Relaxed structures from a DFT study of CH3C(C)C(CH)CH3 adsorbed on Ru(10-11)

They can include metastable forms and reference structures, such as a clean host or a free molecule. Learned potentials proposed many of the starting structures, and made any amorphous part.

A slab (C6H7Ru56), relaxed in rev-vdW-DF2 with the first 28 atoms held:
69
Lattice="9.7555 0 0 -4.8777 9.4871 0 0 0 25" pbc="T T F"
Ru 3.493 0 6
Ru 8.371 1.355 6
Ru 3.493 2.711 6
Ru -1.385 4.066 6
Ru 3.493 5.421 6
Ru -1.385 6.777 6
Ru 3.493 8.132 6
Ru 0.866 0 6.343
Ru 5.743 1.355 6.343
Ru 0.866 2.711 6.343
Ru 5.744 4.066 6.343
Ru 0.866 5.421 6.343
Ru 5.744 6.777 6.343
Ru 0.866 8.132 6.343
Ru 7.241 0 8.058
Ru 2.363 1.355 8.058
Ru 7.241 2.711 8.058
Ru 2.363 4.066 8.058
Ru -2.515 5.421 8.058
Ru 2.363 6.777 8.058
Ru -2.515 8.132 8.058
Ru 4.614 0 8.401
Ru -0.264 1.355 8.401
Ru 4.614 2.711 8.401
Ru -0.264 4.066 8.401
Ru 4.614 5.421 8.401
Ru -0.264 6.777 8.401
Ru 4.614 8.132 8.401
Ru 1.233 0.002 10.137
Ru 6.086 1.368 10.134
Ru 6.096 4.067 10.142
Ru 1.234 5.446 10.133
Ru 1.213 8.14 10.148
Ru 1.238 2.707 10.151
Ru 6.084 6.777 10.157
Ru 8.355 0.009 10.493
Ru 3.471 1.341 10.469
Ru 8.356 2.715 10.454
Ru 3.468 4.076 10.482
Ru -1.407 5.42 10.479
Ru 3.469 6.791 10.501
Ru -1.413 8.138 10.494
Ru 5.011 0.023 12.144
Ru 4.977 2.712 12.142
Ru 5.022 5.406 12.15
Ru 0.107 6.819 12.135
Ru 5.019 8.122 12.148
Ru 0.121 1.337 12.196
Ru 0.138 4.106 12.154
Ru -2.541 6.761 12.424
Ru 2.332 8.152 12.419
Ru -2.513 9.455 12.436
Ru 7.21 1.36 12.451
Ru 2.378 2.689 12.535
Ru 7.243 4.065 12.485
Ru 2.364 5.473 12.465
C -1.044 2.691 13.297
C 1.309 4.041 13.822
C -0.159 2.111 14.299
H 1.824 4.877 14.398
C 1.117 2.809 14.538
H 8.153 0.668 15
C 9.104 1.117 15.323
H 0.066 0.299 15.488
H 2.897 3.016 15.74
H 2.156 1.4 15.818
C 1.94 2.477 15.755
H -0.821 1.623 16.291
H 1.394 2.759 16.673

A slab (C6H7Ru56), relaxed in rev-vdW-DF2 with the first 28 atoms held:
69
Lattice="9.7555 0 0 -4.8777 9.4871 0 0 0 25" pbc="T T F"
Ru 3.493 0 6
Ru 8.371 1.355 6
Ru 3.493 2.711 6
Ru -1.385 4.066 6
Ru 3.493 5.421 6
Ru -1.385 6.777 6
Ru 3.493 8.132 6
Ru 0.866 0 6.343
Ru 5.743 1.355 6.343
Ru 0.866 2.711 6.343
Ru 5.744 4.066 6.343
Ru 0.866 5.421 6.343
Ru 5.744 6.777 6.343
Ru 0.866 8.132 6.343
Ru 7.241 0 8.058
Ru 2.363 1.355 8.058
Ru 7.241 2.711 8.058
Ru 2.363 4.066 8.058
Ru -2.515 5.421 8.058
Ru 2.363 6.777 8.058
Ru -2.515 8.132 8.058
Ru 4.614 0 8.401
Ru -0.264 1.355 8.401
Ru 4.614 2.711 8.401
Ru -0.264 4.066 8.401
Ru 4.614 5.421 8.401
Ru -0.264 6.777 8.401
Ru 4.614 8.132 8.401
Ru 6.099 1.357 10.137
Ru 1.21 2.719 10.139
Ru 1.215 5.425 10.101
Ru 6.104 6.777 10.147
Ru 1.213 0.01 10.161
Ru 6.11 4.083 10.155
Ru 1.227 8.136 10.159
Ru 3.469 1.373 10.492
Ru 8.343 2.707 10.484
Ru 3.47 4.079 10.469
Ru -1.405 5.431 10.469
Ru 3.482 6.765 10.477
Ru -1.403 8.151 10.482
Ru 3.46 9.484 10.501
Ru 4.997 0.007 12.141
Ru 0.137 1.375 12.149
Ru 0.127 4.072 12.126
Ru 0.096 6.777 12.127
Ru 5.035 8.161 12.139
Ru 5.002 2.711 12.17
Ru 5.028 5.425 12.302
Ru 2.345 0.011 12.429
Ru 7.201 1.372 12.421
Ru 7.28 4.071 12.433
Ru -2.489 6.8 12.433
Ru 2.365 2.693 12.51
Ru 2.313 5.388 12.476
Ru 2.376 8.16 12.484
C 3.707 4.061 13.359
C 3.235 6.722 13.724
H 2.707 7.578 14.33
C 4.499 4.713 14.383
C 4.355 6.146 14.447
H 5.408 2.907 15.125
H 5.033 8.03 15.257
C 5.369 3.978 15.367
H 6.401 4.366 15.387
H 6.195 6.698 15.462
C 5.125 6.953 15.461
H 4.954 4.095 16.384
H 4.734 6.752 16.474

A slab (C6H7Ru56), relaxed in rev-vdW-DF2 with the first 28 atoms held:
69
Lattice="9.7555 0 0 -4.8777 9.4871 0 0 0 25" pbc="T T F"
Ru 3.493 0 6
Ru 8.371 1.355 6
Ru 3.493 2.711 6
Ru -1.385 4.066 6
Ru 3.493 5.421 6
Ru -1.385 6.777 6
Ru 3.493 8.132 6
Ru 0.866 0 6.343
Ru 5.743 1.355 6.343
Ru 0.866 2.711 6.343
Ru 5.744 4.066 6.343
Ru 0.866 5.421 6.343
Ru 5.744 6.777 6.343
Ru 0.866 8.132 6.343
Ru 7.241 0 8.058
Ru 2.363 1.355 8.058
Ru 7.241 2.711 8.058
Ru 2.363 4.066 8.058
Ru -2.515 5.421 8.058
Ru 2.363 6.777 8.058
Ru -2.515 8.132 8.058
Ru 4.614 0 8.401
Ru -0.264 1.355 8.401
Ru 4.614 2.711 8.401
Ru -0.264 4.066 8.401
Ru 4.614 5.421 8.401
Ru -0.264 6.777 8.401
Ru 4.614 8.132 8.401
Ru 1.234 2.715 10.126
Ru 6.105 6.781 10.133
Ru 1.224 8.131 10.148
Ru 1.23 0.01 10.158
Ru 6.112 1.364 10.154
Ru 6.1 4.067 10.153
Ru 1.22 5.43 10.157
Ru 8.343 0.005 10.463
Ru 3.495 1.353 10.48
Ru -1.376 2.727 10.461
Ru 3.471 4.08 10.487
Ru -1.408 5.416 10.49
Ru 3.482 6.777 10.492
Ru -1.39 8.132 10.475
Ru 4.968 2.75 12.144
Ru 0.122 4.071 12.141
Ru 5.017 5.428 12.144
Ru 0.117 6.753 12.146
Ru 5.014 0.008 12.18
Ru 0.111 1.333 12.215
Ru 5.023 8.158 12.159
Ru 2.319 2.702 12.416
Ru 7.212 4.067 12.423
Ru 2.336 5.397 12.43
Ru -2.537 6.791 12.418
Ru -2.497 9.485 12.423
Ru 7.215 1.401 12.514
Ru 2.388 8.07 12.536
C 8.623 0.077 13.348
C 6.049 0.468 13.959
C 3.283 8.799 14.486
H 5.294 1.004 14.566
C 1.864 8.864 14.653
H 5.196 7.952 15.003
C 4.179 8.028 15.415
H 0.076 8.004 15.48
H 3.806 7.011 15.602
C 1.145 8.088 15.721
H 1.55 7.074 15.844
H 4.237 8.553 16.384
H 1.238 8.609 16.691

A slab (C6H7Ru56), relaxed in rev-vdW-DF2 with the first 28 atoms held:
69
Lattice="9.7555 0 0 -4.8777 9.4871 0 0 0 25" pbc="T T F"
Ru 3.493 0 6
Ru 8.371 1.355 6
Ru 3.493 2.711 6
Ru -1.385 4.066 6
Ru 3.493 5.421 6
Ru -1.385 6.777 6
Ru 3.493 8.132 6
Ru 0.866 0 6.343
Ru 5.743 1.355 6.343
Ru 0.866 2.711 6.343
Ru 5.744 4.066 6.343
Ru 0.866 5.421 6.343
Ru 5.744 6.777 6.343
Ru 0.866 8.132 6.343
Ru 7.241 0 8.058
Ru 2.363 1.355 8.058
Ru 7.241 2.711 8.058
Ru 2.363 4.066 8.058
Ru -2.515 5.421 8.058
Ru 2.363 6.777 8.058
Ru -2.515 8.132 8.058
Ru 4.614 0 8.401
Ru -0.264 1.355 8.401
Ru 4.614 2.711 8.401
Ru -0.264 4.066 8.401
Ru 4.614 5.421 8.401
Ru -0.264 6.777 8.401
Ru 4.614 8.132 8.401
Ru 6.105 1.365 10.139
Ru 6.121 4.061 10.14
Ru 1.236 5.429 10.146
Ru 1.217 0.007 10.155
Ru 1.233 2.727 10.152
Ru 6.115 6.794 10.163
Ru 1.213 8.134 10.155
Ru 8.357 0.009 10.489
Ru 3.475 1.359 10.489
Ru 8.361 2.7 10.456
Ru 3.51 4.069 10.5
Ru -1.406 5.425 10.476
Ru 3.488 6.781 10.471
Ru -1.406 8.142 10.493
Ru 5.01 0.002 12.148
Ru 0.119 1.372 12.144
Ru 0.163 4.059 12.129
Ru 0.136 6.793 12.136
Ru 4.993 8.165 12.145
Ru 5 2.714 12.229
Ru 4.997 5.459 12.162
Ru 2.334 0.028 12.43
Ru 7.241 1.313 12.42
Ru 2.333 2.714 12.428
Ru 2.334 5.441 12.414
Ru 2.345 8.133 12.422
Ru 7.326 4.024 12.523
Ru -2.497 6.849 12.528
C 5.601 4.048 13.583
C -1.994 5.424 14.002
C 5.356 5.214 14.377
H -1.021 5.529 14.5
C 6.593 5.99 14.612
H 3.311 4.774 14.899
C 4.154 5.384 15.266
H 3.831 6.434 15.321
C -3.086 6.973 15.749
H -2.12 7.496 15.747
H -3.883 7.729 15.692
H 4.384 5.044 16.293
H -3.195 6.448 16.715

A slab (C6H7Ru56), relaxed in rev-vdW-DF2 with the first 28 atoms held:
69
Lattice="9.7555 0 0 -4.8777 9.4871 0 0 0 25" pbc="T T F"
Ru 3.493 0 6
Ru 8.371 1.355 6
Ru 3.493 2.711 6
Ru -1.385 4.066 6
Ru 3.493 5.421 6
Ru -1.385 6.777 6
Ru 3.493 8.132 6
Ru 0.866 0 6.343
Ru 5.743 1.355 6.343
Ru 0.866 2.711 6.343
Ru 5.744 4.066 6.343
Ru 0.866 5.421 6.343
Ru 5.744 6.777 6.343
Ru 0.866 8.132 6.343
Ru 7.241 0 8.058
Ru 2.363 1.355 8.058
Ru 7.241 2.711 8.058
Ru 2.363 4.066 8.058
Ru -2.515 5.421 8.058
Ru 2.363 6.777 8.058
Ru -2.515 8.132 8.058
Ru 4.614 0 8.401
Ru -0.264 1.355 8.401
Ru 4.614 2.711 8.401
Ru -0.264 4.066 8.401
Ru 4.614 5.421 8.401
Ru -0.264 6.777 8.401
Ru 4.614 8.132 8.401
Ru 6.114 1.366 10.129
Ru 1.224 5.432 10.149
Ru 6.1 6.784 10.135
Ru 1.225 0.01 10.156
Ru 1.235 2.712 10.153
Ru 6.108 4.067 10.159
Ru 1.218 8.137 10.156
Ru 3.503 1.345 10.461
Ru -1.385 2.721 10.479
Ru 3.465 4.066 10.464
Ru -1.389 5.434 10.475
Ru 3.478 6.782 10.493
Ru -1.406 8.148 10.489
Ru 3.469 9.486 10.487
Ru 5 0.012 12.144
Ru 0.098 1.326 12.139
Ru 5.016 8.139 12.139
Ru 4.988 2.744 12.216
Ru 0.136 4.067 12.177
Ru 5.026 5.407 12.159
Ru 0.115 6.81 12.151
Ru 2.339 0.006 12.43
Ru 7.203 1.381 12.419
Ru 7.258 4.083 12.423
Ru -2.538 6.778 12.417
Ru 2.333 8.166 12.424
Ru 2.336 2.675 12.519
Ru 2.39 5.491 12.532
C 3.744 3.992 13.352
C 1.169 3.619 13.96
C 3.285 4.766 14.485
H 0.413 3.087 14.569
C 1.865 4.711 14.65
H 5.209 5.578 15.014
C 4.185 5.535 15.412
H 0.083 5.592 15.467
H 3.835 6.565 15.57
C 1.149 5.494 15.715
H 1.567 6.502 15.842
H 4.213 5.031 16.394
H 1.23 4.97 16.685
